Relaxed structures: P212121 As2O5(110) on R-3m Cs2O(10-14)

2 cells of As2O5(110) on 5 of Cs2O(10-14), with [001] along [3-2-1-1]; the film is strained by +4.5% and −4.7% in the plane and +0.2% along its normal. The learned potential PET-MAD placed the film on the substrate, for up to three pairs of terminations. DFT then relaxed up to 6 Å on each side of the interface, with the rest of the substrate held and the rest of the film rigid, and the same atoms of each slab alone.

The interface (80 As, 70 Cs and 235 O atoms), relaxed in r2SCAN+rVV10:
385
Lattice="4.1547 8.0178 0 -16.6186 8.0178 0 0 0 53.76" pbc="T T F"
Cs -14.56 8.754 6.752
Cs -10.406 8.754 6.752
Cs -6.251 8.754 6.752
Cs -2.096 8.754 6.752
Cs 2.058 8.754 6.752
Cs -6.24 4.386 7.059
Cs -2.086 4.386 7.059
Cs 2.069 4.386 7.059
Cs -10.395 12.403 7.059
Cs -6.24 12.403 7.059
O -4.178 2.345 7.427
O -0.023 2.345 7.427
O -12.487 10.363 7.427
O -8.333 10.363 7.427
O -4.178 10.363 7.427
O -10.39 5.192 9.776
O -6.236 5.192 9.776
O -2.081 5.192 9.776
O 2.074 5.192 9.776
Cs -12.469 7.126 9.849
Cs -8.314 7.126 9.849
Cs -4.16 7.126 9.849
Cs -0.005 7.126 9.849
O -10.39 13.21 9.776
Cs -12.469 15.144 9.849
Cs -4.153 3.229 10.01
Cs 0.002 3.229 10.01
Cs -12.462 11.246 10.01
Cs -8.308 11.246 10.01
Cs -4.153 11.246 10.01
Cs -10.387 5.491 12.669
Cs -6.232 5.491 12.669
Cs -2.077 5.491 12.669
Cs 2.077 5.491 12.669
O -12.464 7.424 12.722
O -8.309 7.424 12.722
O -4.155 7.424 12.722
O 0 7.424 12.722
Cs -10.387 13.509 12.669
O -12.464 15.442 12.722
Cs -2.077 1.339 12.775
Cs -14.541 9.357 12.775
Cs -10.387 9.357 12.775
Cs -6.232 9.357 12.775
Cs -2.077 9.357 12.775
O -2.077 1.559 15.605
Cs -12.464 7.644 15.552
Cs -8.309 7.644 15.552
Cs -4.155 7.644 15.552
Cs 0 7.644 15.552
O -14.541 9.577 15.605
O -10.387 9.577 15.605
O -6.232 9.577 15.605
O -2.077 9.577 15.605
Cs -12.464 15.662 15.552
Cs -4.155 3.492 15.658
Cs 0 3.492 15.658
Cs -12.464 11.51 15.658
Cs -8.309 11.51 15.658
Cs -4.155 11.51 15.658
Cs -2.077 1.779 18.435
Cs -14.541 9.797 18.435
Cs -10.387 9.797 18.435
Cs -6.232 9.797 18.435
Cs -2.077 9.797 18.435
O -4.155 3.712 18.488
O 0 3.712 18.488
Cs -10.387 5.645 18.541
Cs -6.232 5.645 18.541
Cs -2.077 5.645 18.541
Cs 2.077 5.645 18.541
O -12.464 11.73 18.488
O -8.309 11.73 18.488
O -4.155 11.73 18.488
Cs -10.387 13.663 18.541
O 2.002 6.23 21.174
Cs -0.196 8.024 21.19
O -10.22 6.083 21.27
Cs 4.027 8.007 21.317
Cs -4.292 11.983 21.328
Cs -3.991 3.912 21.431
Cs 0.062 4.07 21.396
Cs -4.143 7.671 21.389
Cs -12.606 12.123 21.438
Cs -8.47 12.37 21.394
O -10.624 14.246 21.356
O -6.163 5.587 21.457
O -1.967 5.9 21.519
Cs -8.001 7.68 21.649
Cs -11.561 8.471 21.884
O -9.158 9.736 23.14
O -4.318 8.646 23.843
O -0.026 8.917 23.759
O -12.863 9.93 23.757
Cs 1.572 6.544 23.946
Cs -14.344 7.437 23.965
Cs -6.624 10.272 24.071
Cs -2.183 10.575 24.084
Cs -10.642 11.462 24.62
Cs -1.976 6.993 24.704
O -0.605 0.336 25.219
Cs -5.777 6.59 25.224
Cs -2.594 2.614 25.397
Cs -10.225 8.072 25.74
Cs -14.191 10.392 26.2
O 0.897 4.879 26.312
O -7.312 8.745 26.495
O -5.158 4.041 26.6
O -13.363 7.685 26.635
As -4.825 11.752 26.632
As 3.593 7.72 26.725
O -3.624 10.424 26.683
O -11.935 14.407 26.664
O 2.074 7.299 27.418
O -9.227 10.561 27.493
O -6.124 11.058 27.628
O 0.136 0.897 27.74
O -8.23 4.9 27.715
As 1.389 5.606 27.698
O -0.393 6.613 27.652
O -4.991 8.531 27.729
O -13.568 12.806 27.684
As -6.531 9.346 27.793
O -1.562 9.628 27.865
As -5.103 3.25 28.035
O -2.869 7.556 28.04
As -3.347 9.256 28.001
O -10.078 13.42 27.972
As -13.421 6.967 28.105
As -11.905 13.229 28.106
O -0.93 3.188 28.25
O -9.298 7.178 28.286
O -3.477 2.965 28.434
O -11.651 11.527 28.403
O -11.831 6.686 28.59
As -10.123 10.694 28.848
As -1.547 6.722 28.857
O -2.541 5.312 29.009
O -11.042 9.203 29.074
As -8.538 5.713 29.247
O -14.364 7.865 29.225
As -0.226 1.74 29.266
O -6.04 3.951 29.264
O -7.205 9.379 29.331
O 1.072 5.444 29.359
O -3.815 10.009 29.432
O -12.29 14.188 29.432
As -2.109 3.614 29.534
O 1.176 2.713 29.586
O -7.154 6.696 29.597
As -10.454 7.573 29.588
O -1.789 1.86 30.01
O -10.043 5.858 30.089
O -0.932 7.496 30.203
O -9.359 11.425 30.176
O -8.29 4.334 30.329
O 0.052 0.423 30.39
O -0.828 4.324 30.634
O -9.158 8.357 30.624
As -2.9 11.134 30.584
As -11.228 15.161 30.59
As 0.948 4.145 30.722
As -7.393 8.134 30.725
O -9.977 13.889 30.713
O -5.536 8.11 30.802
O -1.593 9.929 30.754
O -13.838 12.163 30.782
O -3.282 3.633 30.966
O -11.604 7.607 31.01
O -3.119 7.882 31.521
O -11.469 11.881 31.555
O -6.131 4.193 31.746
O -14.418 8.178 31.753
As -1.41 8.475 31.788
As -9.753 12.456 31.765
O -7.939 12.836 31.82
O 1.078 5.623 31.858
O 0.403 8.846 31.854
O -7.237 9.62 31.854
O -4.05 10.44 31.881
O -12.369 14.477 31.908
As -4.5 8.785 31.969
As -12.818 12.823 31.978
O 0.841 2.983 32.083
O -7.482 6.978 32.083
As -3.138 2.407 32.166
As -11.457 6.376 32.187
O -1.545 2.094 32.595
O -9.854 6.102 32.595
O -1.244 6.896 32.679
O -9.554 10.905 32.679
As 0.015 5.911 33.148
As -8.294 9.92 33.148
As -6.38 4.675 33.323
As -14.689 8.684 33.323
O -1.876 9.276 33.309
O -10.186 13.285 33.309
O -4.063 3.091 33.422
O -12.372 7.1 33.422
As -0.183 2.868 33.54
O -0.949 4.528 33.486
O -5.249 5.947 33.515
As -8.493 6.877 33.54
O -9.259 8.537 33.486
O -5.073 8.657 33.543
O -13.559 9.956 33.515
O -13.383 12.666 33.543
O 0.355 1.142 33.733
O -7.955 5.151 33.733
O 1.015 6.573 34.341
O -7.294 10.582 34.341
O -6.336 3.483 34.53
O -14.646 7.492 34.53
O 1.139 3.563 34.581
O -7.17 7.571 34.581
As -0.972 10.146 34.602
As -9.281 14.155 34.602
As -5.428 7.291 34.785
O 0.328 8.973 34.778
As -13.737 11.3 34.785
O -7.981 12.982 34.778
O -3.602 7.123 34.889
O -11.911 11.132 34.889
O -1.277 2.642 35.032
O -9.586 6.651 35.032
O -1.193 6.958 35.617
O -9.503 10.966 35.617
O -4.216 3.242 35.828
O -12.526 7.251 35.828
As 0.513 7.555 35.859
O 2.314 7.93 35.93
O -2.114 9.472 35.892
As -7.796 11.564 35.859
O -5.996 11.939 35.93
O -10.424 13.481 35.892
As -2.573 7.833 36.048
O -5.289 8.726 35.954
As -10.882 11.842 36.048
O -13.598 12.735 35.954
O -5.627 6.074 36.096
O -13.936 10.083 36.096
As -1.221 1.478 36.262
As -9.53 5.486 36.262
O 0.367 1.171 36.671
O -7.942 5.18 36.671
O 0.668 5.974 36.756
O -7.641 9.982 36.756
As 1.928 4.989 37.224
As -6.382 8.997 37.224
As -4.467 3.753 37.4
As -12.776 7.761 37.4
O 0.036 8.354 37.386
O -8.273 12.363 37.386
O -2.15 2.169 37.498
O -10.46 6.178 37.498
O 0.963 3.605 37.562
O -3.337 5.024 37.592
As -6.58 5.954 37.617
O -7.346 7.614 37.562
O -3.161 7.735 37.62
O -11.646 9.033 37.592
As -14.89 9.963 37.617
O -11.47 11.743 37.62
O -6.042 4.228 37.81
O -14.351 8.237 37.81
O 2.928 5.65 38.417
O -5.382 9.659 38.417
O -4.424 2.561 38.607
O -12.733 6.57 38.607
O -5.258 6.649 38.657
As 0.941 9.224 38.678
O -13.567 10.658 38.657
As -7.369 13.233 38.678
As -3.516 6.368 38.862
O 2.241 8.05 38.855
As -11.825 10.377 38.862
O -6.069 12.059 38.855
O -1.69 6.2 38.965
O -9.999 10.209 38.965
O 0.636 1.72 39.109
O -7.674 5.729 39.109
O 0.719 6.035 39.694
O -7.59 10.044 39.694
O -2.304 2.319 39.904
O -10.613 6.328 39.904
As 2.425 6.632 39.936
As -5.884 10.641 39.936
O -3.376 7.803 40.03
O -0.202 8.55 39.968
O -4.083 11.016 40.007
O -11.686 11.812 40.03
O -8.511 12.558 39.968
O -12.392 15.025 40.007
As -0.66 6.911 40.125
As -8.97 10.92 40.125
O -3.714 5.152 40.173
O -12.023 9.161 40.173
As -7.617 4.564 40.339
As -15.927 8.573 40.339
O -6.029 4.257 40.748
O -14.339 8.266 40.748
O 2.581 5.051 40.832
O -5.728 9.06 40.832
As -4.469 8.075 41.301
As -12.778 12.084 41.301
As -2.531 2.812 41.484
As -10.84 6.821 41.484
O 1.988 7.433 41.463
O -6.321 11.442 41.463
O -0.219 1.251 41.601
O -1.439 4.133 41.572
O -8.528 5.26 41.601
O -9.748 8.142 41.572
As -4.633 5.046 41.69
O -5.408 6.69 41.654
O -1.17 6.818 41.715
As -12.942 9.055 41.69
O -13.717 10.699 41.654
O -9.479 10.826 41.715
O -4.09 3.343 41.941
O -12.399 7.352 41.941
O -3.357 8.671 42.406
O -11.667 12.68 42.406
O -2.511 1.593 42.653
O -10.82 5.602 42.653
O -3.306 5.766 42.7
O -11.616 9.774 42.7
As 2.892 8.274 42.798
As -5.418 12.283 42.798
As -1.564 5.442 42.871
As -9.873 9.451 42.871
O -4.093 11.082 42.906
O -12.402 15.091 42.906
O 0.296 5.143 43.012
O -8.013 9.152 43.012
O -5.655 4.824 43.273
O -13.964 8.833 43.273
O -1.865 9.964 43.718
O -10.174 13.973 43.718
O -5.506 9.064 43.803
O -13.816 13.073 43.803
As -3.728 9.622 43.902
As -12.037 13.631 43.902
O -1.827 4.053 44.028
O 1.703 7.524 44.039
O -10.136 8.061 44.028
O -6.607 11.533 44.039
O -0.519 1.272 44.111
O -8.828 5.281 44.111
As 1.353 5.865 44.13
As -6.956 9.874 44.13
O -1.343 6.677 44.171
O -9.653 10.685 44.171
As -5.652 3.491 44.304
As -13.961 7.5 44.304
O -3.627 8.114 44.888
O -11.936 12.122 44.888
O -4.304 3.386 45.319
O -12.613 7.395 45.319
O -7.044 3.741 45.36
O -15.353 7.749 45.36
As -2.625 4.076 45.54
As -2.38 7.115 45.509
As -10.934 8.085 45.54
O -3.597 10.513 45.512
As -10.689 11.124 45.509
O -11.907 14.522 45.512
O -3.412 5.67 45.658
O -11.721 9.678 45.658
As -0.773 1.573 45.785
O 0.4 2.899 45.843
As -9.083 5.582 45.785
O 0.946 5.59 45.75
O -7.91 6.907 45.843
O -7.363 9.599 45.75
O -2.319 2.387 45.967
O -10.628 6.396 45.967
O -1.431 4.666 46.736
O -9.74 8.675 46.736
O -1.556 7.654 46.767
O -9.866 11.662 46.767
As 0.309 4.33 46.909
As -8.001 8.339 46.909
O -0.71 0.478 46.956
O -9.019 4.487 46.956

The strained slab of P212121 As2O5(110) alone (80 As and 200 O atoms), relaxed in r2SCAN+rVV10:
280
Lattice="4.1547 8.0178 0 -16.6186 8.0178 0 0 0 33.6" pbc="T T F"
As 3.467 7.811 6.637
As -4.847 11.816 6.63
O -13.46 8.143 6.746
O -3.66 10.464 6.688
O -11.97 14.471 6.686
O -5.157 4.144 6.752
O 0.705 4.924 6.755
O -7.587 8.935 6.757
O -0.572 6.672 7.699
O -5.112 8.646 7.743
O -8.884 10.686 7.702
O -13.425 12.657 7.741
O 0.102 0.9 7.795
O -8.217 4.903 7.792
O 2.197 7.186 7.759
O -6.114 11.197 7.753
As 1.719 5.52 7.923
As -6.583 9.532 7.928
As -3.428 9.335 8.033
O -1.636 9.649 7.969
As -11.738 13.344 8.033
O -9.946 13.649 7.967
As -5.129 3.252 8.108
As -13.434 7.25 8.103
O -1 3.223 8.32
O -9.317 7.221 8.306
O -3.08 7.632 8.299
O -11.393 11.641 8.3
O -3.53 2.911 8.616
O -11.833 6.909 8.609
As -1.697 6.756 8.912
As -10.009 10.77 8.916
O -2.65 5.321 9.15
O -10.96 9.333 9.147
As -0.228 1.728 9.27
As -8.537 5.735 9.266
O -6.057 3.959 9.361
O -14.362 7.958 9.355
O 1.157 5.479 9.514
O -7.146 9.487 9.518
O -3.894 10.114 9.465
O -12.205 14.126 9.465
O 1.127 2.761 9.632
As -2.153 3.653 9.617
O -7.184 6.769 9.629
As -10.463 7.664 9.611
O -1.779 1.895 10.076
O -10.099 5.9 10.059
O -1.006 7.464 10.287
O -9.312 11.477 10.287
O -8.282 4.438 10.444
O 0.027 0.433 10.452
As -2.934 11.164 10.633
As -11.242 15.173 10.632
O -0.84 4.376 10.681
O -9.152 8.384 10.683
As 0.933 4.167 10.788
As -7.378 8.171 10.789
O -1.647 9.926 10.818
O -9.951 13.937 10.817
O -5.541 8.092 10.889
O -13.851 12.111 10.883
O -3.285 3.652 11.076
O -11.588 7.663 11.077
O -3.155 7.888 11.616
O -11.468 11.904 11.614
O -6.141 4.19 11.833
O -14.45 8.196 11.835
As -1.444 8.481 11.834
As -9.755 12.49 11.833
O 0.377 8.862 11.913
O -4.093 10.468 11.938
O -7.933 12.87 11.912
O -12.407 14.484 11.936
O 1.082 5.619 11.959
As -4.515 8.815 12.041
O -7.229 9.62 11.963
As -12.828 12.829 12.039
O 0.803 2.989 12.144
O -7.506 6.995 12.146
As -3.164 2.409 12.248
As -11.474 6.418 12.248
O -1.564 2.109 12.667
O -9.873 6.118 12.667
O -1.263 6.912 12.751
O -9.572 10.92 12.751
As -0.003 5.927 13.22
As -8.312 9.935 13.22
As -6.398 4.691 13.395
As -14.707 8.7 13.395
O -1.895 9.292 13.381
O -10.204 13.301 13.381
O -4.081 3.107 13.494
O -12.39 7.116 13.494
As -0.202 2.883 13.612
O -0.968 4.543 13.558
O -5.268 5.962 13.587
As -8.511 6.892 13.612
O -9.277 8.552 13.558
O -5.091 8.673 13.615
O -13.577 9.971 13.587
O -13.401 12.681 13.615
O 0.336 1.158 13.805
O -7.973 5.166 13.805
O 0.997 6.588 14.412
O -7.312 10.597 14.412
O -6.355 3.499 14.602
O -14.664 7.508 14.602
O 1.121 3.578 14.652
O -7.189 7.587 14.652
As -0.99 10.162 14.674
As -9.299 14.171 14.674
As -5.446 7.306 14.857
O 0.31 8.988 14.85
As -13.756 11.315 14.857
O -7.999 12.997 14.85
O -3.621 7.138 14.96
O -11.93 11.147 14.96
O -1.295 2.658 15.104
O -9.604 6.667 15.104
O -1.212 6.973 15.689
O -9.521 10.982 15.689
O -4.235 3.257 15.9
O -12.544 7.266 15.9
As 0.494 7.57 15.931
As -7.815 11.579 15.931
O 2.295 7.945 16.002
O -5.307 8.741 16.025
O -2.133 9.488 15.963
O -6.014 11.954 16.002
O -13.617 12.75 16.025
O -10.442 13.496 15.963
As -2.591 7.849 16.12
As -10.9 11.858 16.12
O -5.645 6.09 16.168
O -13.954 10.099 16.168
As -1.239 1.493 16.334
As -9.548 5.502 16.334
O 0.349 1.186 16.743
O -7.96 5.195 16.743
O 0.65 5.989 16.828
O -7.659 9.998 16.828
As 1.909 5.004 17.296
As -6.4 9.013 17.296
As -4.485 3.768 17.472
As -12.795 7.777 17.472
O 0.018 8.369 17.458
O -8.292 12.378 17.458
O -2.168 2.184 17.57
O 0.945 3.621 17.634
O -10.478 6.193 17.57
O -7.365 7.63 17.634
O -3.355 5.039 17.664
As -6.599 5.97 17.689
O -3.179 7.75 17.692
O -11.665 9.048 17.664
As -14.908 9.978 17.689
O -11.488 11.759 17.692
O -6.06 4.244 17.882
O -14.37 8.253 17.882
O 2.909 5.665 18.489
O -5.4 9.674 18.489
O -4.442 2.576 18.678
O -12.752 6.585 18.678
O -5.276 6.664 18.729
O -13.585 10.673 18.729
As 0.922 9.239 18.75
As -7.387 13.248 18.75
As -3.534 6.383 18.933
O 2.222 8.066 18.927
As -11.843 10.392 18.933
O -6.087 12.075 18.927
O -1.708 6.215 19.037
O -10.017 10.224 19.037
O 0.617 1.735 19.181
O -7.692 5.744 19.181
O 0.701 6.05 19.766
O -7.608 10.059 19.766
O -2.322 2.335 19.976
O -10.632 6.344 19.976
As 2.407 6.648 20.008
O -0.22 8.565 20.04
As -5.902 10.656 20.008
O -8.53 12.574 20.04
O -3.395 7.819 20.102
O -4.101 11.031 20.078
O -11.704 11.828 20.102
O -12.411 15.04 20.078
O -3.732 5.167 20.244
As -0.679 6.926 20.197
O -12.042 9.176 20.244
As -8.988 10.935 20.197
As -7.636 4.579 20.411
As -15.945 8.588 20.411
O -6.048 4.272 20.82
O -14.357 8.281 20.82
O 2.562 5.066 20.904
O -5.747 9.075 20.904
As -4.487 8.09 21.373
As -12.797 12.099 21.373
O 1.97 7.448 21.534
O -6.34 11.457 21.534
As -2.549 2.827 21.556
O -1.457 4.148 21.644
As -10.858 6.836 21.556
O -9.766 8.157 21.644
O -0.237 1.267 21.673
O -8.547 5.276 21.673
O -5.426 6.705 21.726
O -13.736 10.714 21.726
As -4.651 5.061 21.762
O -1.189 6.833 21.787
As -12.961 9.07 21.762
O -9.498 10.842 21.787
O -4.108 3.358 22.013
O -12.417 7.367 22.013
O -3.376 8.686 22.478
O -11.685 12.695 22.478
O -2.53 1.608 22.725
O -10.839 5.617 22.725
O -3.325 5.781 22.772
O -11.634 9.79 22.772
As -1.583 5.457 22.943
As 2.873 8.29 22.87
As -9.892 9.466 22.943
As -5.436 12.298 22.87
O -4.111 11.097 22.978
O -12.421 15.106 22.978
O 0.278 5.158 23.084
O -8.031 9.167 23.084
O -5.674 4.84 23.344
O -13.983 8.848 23.344
O -1.883 9.98 23.79
O -10.193 13.989 23.79
O -5.525 9.08 23.875
O -13.834 13.089 23.875
As -3.747 9.638 23.974
As -12.056 13.646 23.974
O -1.845 4.068 24.099
O 1.684 7.54 24.111
O -10.154 8.077 24.099
O -6.625 11.549 24.111
O -0.537 1.287 24.183
O -8.846 5.296 24.183
As 1.335 5.88 24.201
O -1.362 6.692 24.243
As -6.975 9.889 24.201
O -9.671 10.701 24.243
As -5.67 3.506 24.376
As -13.98 7.515 24.376
O -3.645 8.129 24.96
O -11.955 12.138 24.96
O -4.322 3.402 25.391
O -7.062 3.756 25.432
O -12.632 7.411 25.391
O -15.371 7.765 25.432
As -2.643 4.091 25.611
As -2.398 7.13 25.581
As -10.953 8.1 25.611
O -3.616 10.529 25.584
As -10.708 11.139 25.581
O -11.925 14.537 25.584
O -3.43 5.685 25.73
O -11.74 9.694 25.73
O 0.928 5.605 25.822
O -7.381 9.614 25.822
As -0.792 1.589 25.857
O 0.381 2.914 25.915
As -9.101 5.598 25.857
O -7.928 6.923 25.915
O -2.337 2.402 26.039
O -10.646 6.411 26.039
O -1.449 4.681 26.808
O -1.575 7.669 26.838
O -9.758 8.69 26.808
O -9.884 11.678 26.838
O -0.729 0.493 27.028
As 0.29 4.345 26.981
O -9.038 4.502 27.028
As -8.019 8.354 26.981
